Relaxed structures from a DFT study of interstitial O in amorphous In-Ga-Zn oxide (In:Ga:Zn = 4:1:1)

They can include metastable forms and reference structures, such as a clean host or a free molecule. Learned potentials proposed many of the starting structures, and made any amorphous part.

A periodic cell (Ga12In48O103Zn12, charge -1, net moment 1 μB), relaxed in HSE06:
175
Lattice="13.0452 0 0 0 13.0452 0 0 0 13.0452" pbc="T T T"
O 3.308 8.425 0.105
O 9.634 2.424 0.339
Ga 2.489 12.707 0.271
O 9.939 5.426 0.356
O 0.866 9.681 0.421
In 12.668 11.469 0.439
O 5.389 5.998 0.467
O 7.709 7.999 0.542
O 7.08 3.465 0.551
O 0.371 6.823 0.643
O 12.428 4.258 0.657
O 8.572 11.123 0.731
O 6.111 9.961 0.787
In 6.61 12.121 0.772
O 2.541 1.405 0.892
O 10.969 8.181 1.063
Zn 10.655 0.933 1.244
In 4.156 10.131 1.255
O 2.29 4.411 1.389
O 12.619 1.599 1.47
In 4.371 4.421 1.459
In 8.8 4.111 1.58
In 11.541 6.137 1.607
O 7.5 0.786 1.733
In 1.734 8.056 1.75
O 4.656 12.166 1.716
O 1.56 12.129 1.829
Zn 6.564 6.814 1.852
In 8.031 9.567 1.992
Ga 12.391 3.292 2.288
O 11.959 11.048 2.375
Ga 6.466 2.057 2.609
O 4.782 2.734 2.598
In 1.374 1.001 2.739
O 10.613 3.638 2.673
O 7.999 5.711 2.699
O 3.12 9.381 2.793
Zn 0.993 10.701 2.938
O 2.518 6.579 2.955
In 11.394 9.035 2.965
O 10.14 0.576 3.071
Ga 1.668 4.88 3.075
O 12.894 5.228 3.098
O 5.314 5.499 3.228
O 7.131 11.168 3.198
O 6.988 8.203 3.252
O 0.406 8.805 3.263
O 7.735 3.245 3.359
O 0.728 2.869 3.501
O 10.84 6.898 3.458
O 9.401 9.225 3.572
In 4.493 12.705 3.639
In 8.255 12.861 3.675
O 6.15 0.819 4.063
In 8.82 7.088 4.093
In 11.389 12.201 4.099
Ga 6.775 4.753 4.156
O 0.161 0.07 4.279
O 2.964 0.876 4.289
In 9.724 2.862 4.344
In 3.895 6.408 4.491
In 6.282 9.672 4.545
Zn 3.857 2.835 4.589
O 2.724 4.502 4.557
Ga 3.315 9.515 4.656
O 1.84 10.793 4.727
O 4.579 10.964 4.789
In 11.958 5.808 4.91
O 11.648 10.14 5.018
O 4.796 8.252 5.087
O 8.444 1.409 5.236
O 9.575 11.988 5.195
Zn 0.011 2.402 5.287
O 5.774 3.537 5.362
O 10.227 4.705 5.368
O 7.488 5.974 5.369
In 0.504 9.164 5.47
O 11.156 2.115 5.646
O 2.382 8.216 5.64
In 9.593 9.892 5.629
In 1.51 12.577 5.796
In 6.544 1.595 6.018
O 12.498 7.478 5.993
O 0.04 4.377 6.121
O 9.589 7.733 6.075
O 7.545 10.059 6.095
O 6.165 12.636 6.644
In 9.754 0.793 6.738
O 0.849 1.329 6.685
O 3.431 2.938 6.684
In 2.036 4.533 6.738
O 3.88 5.754 6.666
Zn 4.5 11.718 6.75
In 10.952 3.797 7.126
O 0.914 10.623 7.088
In 8.312 6.47 7.227
In 3.905 7.821 7.233
O 11.556 12.913 7.197
Ga 7.379 11.425 7.285
In 5.205 4.155 7.41
O 2.937 12.64 7.362
In 11.307 8.159 7.529
O 4.2 9.965 7.487
Zn 2.671 1.526 7.735
O 9.362 2.562 7.809
O 6.506 2.485 7.859
O 9.816 9.713 7.871
O 8.71 12.503 7.997
Ga 12.683 1.066 8.156
O 9.857 5.344 8.175
O 6.939 5.194 8.375
O 12.325 9.889 8.374
O 12.127 2.802 8.502
O 5.545 7.675 8.475
In 2.424 10.221 8.542
In 10.934 11.488 8.54
O 2.384 8.085 8.683
O 12.294 6.877 8.764
O 1.824 4.745 8.901
O 7.091 10.51 8.929
O 8.206 7.645 8.997
O 1.325 1.507 9.207
In 8.435 3.789 9.172
O 4.351 3.041 9.267
Zn 5.382 9.434 9.281
Ga 8.615 9.409 9.406
Ga 5.843 2.003 9.521
O 5.907 0.199 9.689
In 1.165 6.701 9.684
Ga 6.574 6.711 9.712
O 12.172 12.949 9.724
In 0.367 3.35 10.013
In 10.974 5.857 9.951
In 7.803 12.366 10.04
O 9.581 11.101 10.102
Zn 12.739 9.867 10.205
O 3.911 10.357 10.216
O 1.349 10.957 10.207
In 1.279 12.987 10.476
In 3.379 4.245 10.613
O 9.936 4.179 10.605
O 5.094 5.641 10.557
O 7.071 2.913 10.652
O 12.801 5.179 10.925
O 0.756 8.366 10.978
O 5.817 8.302 11.12
In 4.762 12.111 11.1
O 8.944 0.582 11.217
Zn 11.004 0.657 11.2
O 7.672 5.975 11.152
O 10.81 7.369 11.33
O 3.214 0.421 11.426
O 2.526 6.06 11.423
O 8.558 9.168 11.359
O 12.191 2.209 11.513
O 6.65 11.264 11.634
O 1.708 3.285 11.657
In 2.277 9.676 11.728
O 11.752 10.227 11.873
In 6.352 4.581 11.963
In 4.36 7.052 11.987
Ga 6.874 9.36 12.199
In 9.799 10.925 12.164
In 10.93 3.694 12.31
In 9.033 7.111 12.296
O 4.468 3.609 12.434
In 7.768 1.74 12.508
In 12.339 8.277 12.53
O 0.785 12.873 12.452
O 5.861 0.699 12.568
Zn 4.142 1.743 12.721
In 1.131 5.073 12.735
O 3.365 11.2 12.705
Zn 0.676 1.899 12.853
O 10.969 12.614 12.898

A periodic cell (Ga12In48O103Zn12, charge -2), relaxed in r2SCAN:
175
Lattice="13.0452 0 0 0 13.0452 0 0 0 13.0452" pbc="T T T"
O 3.303 8.405 0.088
O 9.915 5.436 0.322
O 5.426 6.04 0.337
Ga 2.526 12.679 0.329
O 9.597 2.445 0.36
O 7.09 3.572 0.484
O 7.68 8.049 0.468
O 0.857 9.686 0.451
In 12.618 11.505 0.457
O 12.415 4.272 0.606
O 0.369 6.853 0.587
O 6.073 9.997 0.699
In 6.564 12.192 0.732
O 8.537 11.258 0.786
O 2.583 1.409 0.898
O 10.936 8.204 1.029
Zn 10.657 0.988 1.261
In 4.122 10.097 1.268
O 2.356 4.439 1.386
In 4.449 4.407 1.378
O 12.635 1.64 1.463
In 11.54 6.181 1.531
In 8.797 4.141 1.583
O 4.605 12.189 1.685
Zn 6.519 6.889 1.767
In 1.657 8.061 1.797
O 7.4 0.82 1.864
O 1.586 12.127 1.911
In 7.933 9.645 1.959
Ga 12.398 3.342 2.261
O 11.941 11.136 2.415
O 4.782 2.745 2.611
In 1.417 1.058 2.695
O 10.63 3.691 2.67
O 7.981 5.789 2.666
Ga 6.457 2.101 2.828
O 2.997 9.454 2.833
In 11.382 9.085 2.926
O 12.921 5.252 3.008
O 5.317 5.584 3.043
Zn 0.953 10.727 3.048
O 10.156 0.733 3.101
Ga 1.7 4.835 3.084
O 2.438 6.601 3.054
O 6.834 8.293 3.146
O 6.975 11.243 3.246
O 0.363 8.835 3.328
O 7.775 3.321 3.357
O 10.834 6.925 3.412
O 0.779 2.943 3.462
O 9.348 9.239 3.5
In 4.623 12.681 3.643
In 8.246 12.914 3.66
In 8.827 7.138 4.05
Ga 6.782 4.899 4.067
In 11.408 12.319 4.141
O 0.165 0.273 4.294
O 3.027 0.867 4.264
O 6.094 0.93 4.299
In 9.743 2.845 4.345
In 3.949 6.33 4.447
In 6.116 9.698 4.518
Zn 4.022 2.829 4.608
O 2.788 4.446 4.551
Ga 3.093 9.534 4.716
In 11.99 5.789 4.809
O 4.387 10.947 4.788
O 11.623 10.241 4.998
O 1.614 10.852 4.962
O 4.621 8.238 5.09
O 9.505 11.993 5.068
Zn 0.02 2.366 5.222
O 5.779 3.78 5.201
O 8.491 1.413 5.287
O 10.25 4.722 5.323
O 7.278 6.266 5.272
In 9.594 9.934 5.539
O 11.192 2.113 5.681
In 1.736 12.842 5.677
O 2.186 8.36 5.84
In 0.277 9.228 5.769
O 12.262 7.449 5.996
O 0.075 4.38 6.083
O 9.41 7.845 6.05
O 7.369 9.621 6.138
In 6.765 1.152 6.397
O 6.25 12.174 6.406
O 3.868 5.779 6.644
O 0.96 1.466 6.682
O 3.599 2.913 6.711
In 2.09 4.392 6.707
Zn 4.488 11.659 6.787
In 9.831 0.854 6.865
In 7.476 7.486 6.976
In 11.051 3.857 7.1
In 5.39 4.287 7.172
In 3.823 7.823 7.209
O 11.62 12.857 7.175
Ga 7.619 11.223 7.284
O 2.962 12.64 7.416
In 10.864 7.463 7.524
O 4.106 9.938 7.51
O 9.418 10.593 7.518
O 6.384 2.534 7.833
O 9.36 2.752 7.765
O 0.26 10.078 7.817
O 8.198 13.036 7.864
Zn 2.947 1.579 8.02
Ga 12.783 1.045 8.1
O 10.225 5.542 8.166
O 5.726 7.752 8.223
O 6.976 5.344 8.272
O 12.152 2.751 8.493
In 11.294 11.265 8.545
In 2.347 10.206 8.585
O 12.572 6.961 8.791
O 1.931 4.599 8.894
O 8.312 7.819 8.891
O 2.562 8.02 8.865
O 10.873 9.124 8.942
O 7.162 10.513 8.969
In 8.475 4.049 9.101
O 1.353 1.423 9.221
Zn 5.439 9.529 9.203
O 4.123 2.608 9.444
Zn 12.782 8.895 9.384
Ga 8.955 9.521 9.416
Ga 5.836 2.015 9.539
O 5.86 0.196 9.62
In 1.368 6.534 9.737
Ga 6.669 6.787 9.667
O 12.208 12.916 9.695
In 7.797 12.44 9.947
In 0.413 3.24 10.026
In 11.201 5.841 10.016
O 9.642 11.304 10.033
O 3.947 10.344 10.191
O 1.29 10.891 10.237
O 5.125 5.671 10.424
In 1.248 12.899 10.516
O 7.073 3.004 10.568
In 3.427 4.155 10.595
O 9.995 4.206 10.554
O 12.957 5.122 10.907
O 0.76 8.285 10.932
O 7.777 6.019 11.032
O 5.897 8.298 10.964
Zn 10.981 0.642 11.128
In 4.746 12.099 11.057
O 8.923 0.642 11.195
O 2.61 5.976 11.448
O 10.898 7.311 11.377
O 8.649 9.255 11.362
O 3.203 0.388 11.47
O 12.175 2.182 11.493
O 6.67 11.308 11.603
O 1.734 3.222 11.707
In 2.181 9.679 11.732
In 6.396 4.667 11.884
In 4.374 7.108 11.889
O 11.668 10.321 12.02
Ga 6.9 9.412 12.1
In 9.761 11.064 12.157
In 10.9 3.663 12.297
In 9.09 7.181 12.292
O 4.526 3.605 12.387
O 5.881 0.764 12.528
In 7.749 1.831 12.453
In 12.333 8.415 12.48
O 0.801 12.882 12.519
Zn 4.116 1.749 12.654
O 3.347 11.163 12.705
Zn 0.679 1.879 12.84
In 1.166 5.058 12.764
O 10.945 12.745 12.899

A periodic cell (Ga12In48O103Zn12, charge -2), relaxed in HSE06:
175
Lattice="13.0452 0 0 0 13.0452 0 0 0 13.0452" pbc="T T T"
O 3.322 8.411 0.078
O 9.591 2.429 0.344
O 9.916 5.43 0.34
O 5.425 6.051 0.319
Ga 2.495 12.685 0.292
O 7.153 3.605 0.409
O 0.864 9.662 0.444
In 12.634 11.496 0.441
O 7.705 8.081 0.473
O 12.393 4.268 0.611
O 0.379 6.837 0.587
O 6.086 10.022 0.708
O 8.528 11.288 0.792
In 6.571 12.231 0.779
O 2.596 1.385 0.902
O 10.966 8.177 1.036
Zn 10.67 0.974 1.217
In 4.139 10.105 1.27
O 12.633 1.641 1.436
In 4.444 4.445 1.371
O 2.355 4.461 1.38
In 11.547 6.173 1.532
In 8.788 4.135 1.587
Zn 6.53 6.918 1.75
In 1.668 8.04 1.796
O 1.51 12.121 1.845
O 4.646 12.159 1.752
In 7.938 9.672 1.97
O 7.283 0.782 2.105
Ga 12.365 3.325 2.262
O 11.952 11.087 2.384
O 4.798 2.815 2.595
In 1.392 1.042 2.673
O 10.588 3.62 2.686
O 8 5.815 2.659
O 2.996 9.454 2.812
In 11.406 9.061 2.917
O 10.204 0.599 3.032
Ga 6.418 2.128 3.01
O 12.9 5.231 3.012
O 5.316 5.663 3.009
Zn 0.978 10.701 3.02
Ga 1.685 4.819 3.08
O 2.421 6.591 3.071
O 6.852 8.323 3.14
O 0.377 8.812 3.313
O 7.035 11.228 3.319
O 0.746 2.924 3.445
O 7.751 3.378 3.397
O 10.846 6.915 3.418
O 9.379 9.256 3.497
In 8.364 12.841 3.635
In 4.606 12.703 3.685
Ga 6.78 5.005 4.048
In 8.854 7.178 4.037
In 11.449 12.264 4.096
O 2.941 0.808 4.206
O 0.15 0.26 4.283
In 9.674 2.917 4.402
O 5.74 1.172 4.523
O 2.767 4.434 4.546
In 3.938 6.293 4.45
In 6.123 9.682 4.53
Zn 4.063 2.819 4.632
Ga 3.099 9.524 4.696
In 12.005 5.788 4.815
O 4.4 10.928 4.775
O 1.615 10.845 4.94
O 11.65 10.215 4.989
O 4.616 8.218 5.074
O 9.583 12.005 5.117
O 8.422 1.37 5.21
Zn 13.036 2.325 5.207
O 5.721 3.982 5.185
O 10.272 4.736 5.348
O 7.34 6.336 5.263
In 9.632 9.939 5.548
O 11.142 2.11 5.649
In 1.724 12.832 5.658
O 2.201 8.382 5.848
In 0.297 9.223 5.775
O 12.303 7.432 6.006
O 0.071 4.367 6.088
O 9.458 7.869 6.061
O 7.39 9.604 6.133
In 6.757 1.087 6.433
O 6.257 12.125 6.403
O 0.916 1.426 6.677
O 3.585 2.942 6.71
In 2.08 4.403 6.703
O 3.834 5.786 6.652
In 9.812 0.821 6.793
Zn 4.476 11.631 6.778
In 7.509 7.525 6.971
In 11.066 3.84 7.103
In 5.378 4.3 7.177
In 3.836 7.82 7.194
O 11.581 12.863 7.212
Ga 7.623 11.197 7.287
O 2.997 12.694 7.35
In 10.898 7.45 7.52
O 4.095 9.926 7.536
O 9.417 10.589 7.522
O 9.346 2.748 7.706
O 6.349 2.521 7.796
O 0.289 10.056 7.825
O 8.196 13.028 7.845
Zn 2.941 1.588 7.994
Ga 12.768 1.032 8.111
O 10.263 5.534 8.168
O 5.741 7.74 8.206
O 6.976 5.316 8.287
O 12.143 2.74 8.5
In 2.346 10.122 8.619
In 11.271 11.274 8.556
O 12.569 6.962 8.817
O 1.911 4.598 8.898
O 8.309 7.823 8.889
O 2.578 7.976 8.858
O 10.875 9.133 8.93
O 7.171 10.513 8.976
In 8.488 4.029 9.068
O 1.354 1.427 9.22
Zn 5.449 9.507 9.217
O 4.122 2.635 9.438
Zn 12.774 8.89 9.39
Ga 8.959 9.518 9.424
Ga 5.824 2.029 9.514
O 5.876 0.217 9.659
In 1.367 6.524 9.745
Ga 6.677 6.779 9.654
O 12.237 12.893 9.689
In 7.802 12.439 9.945
In 0.409 3.245 10.018
In 11.194 5.841 10.028
O 9.641 11.304 10.047
O 3.957 10.329 10.208
O 1.334 10.892 10.247
O 5.119 5.682 10.423
O 7.064 3.028 10.526
In 1.281 12.893 10.486
In 3.419 4.145 10.614
O 9.967 4.221 10.557
O 12.946 5.117 10.906
O 0.772 8.29 10.932
O 7.762 6.052 11.049
O 5.898 8.307 10.976
Zn 10.992 0.639 11.102
O 8.933 0.69 11.119
In 4.752 12.075 11.053
O 2.608 5.965 11.45
O 10.888 7.3 11.392
O 8.649 9.268 11.369
O 3.243 0.377 11.481
O 12.154 2.204 11.476
O 6.665 11.324 11.604
O 1.716 3.228 11.702
In 2.182 9.681 11.76
In 6.388 4.691 11.868
In 4.374 7.11 11.877
Ga 6.901 9.43 12.106
O 11.662 10.29 12.052
In 9.768 11.042 12.169
In 7.774 1.893 12.348
In 10.882 3.666 12.296
In 9.084 7.175 12.301
O 4.534 3.605 12.39
In 12.345 8.393 12.483
O 0.792 12.889 12.469
O 5.963 0.8 12.597
Zn 4.168 1.738 12.713
O 3.35 11.169 12.728
Zn 0.656 1.878 12.815
In 1.154 5.048 12.763
O 10.952 12.719 12.858
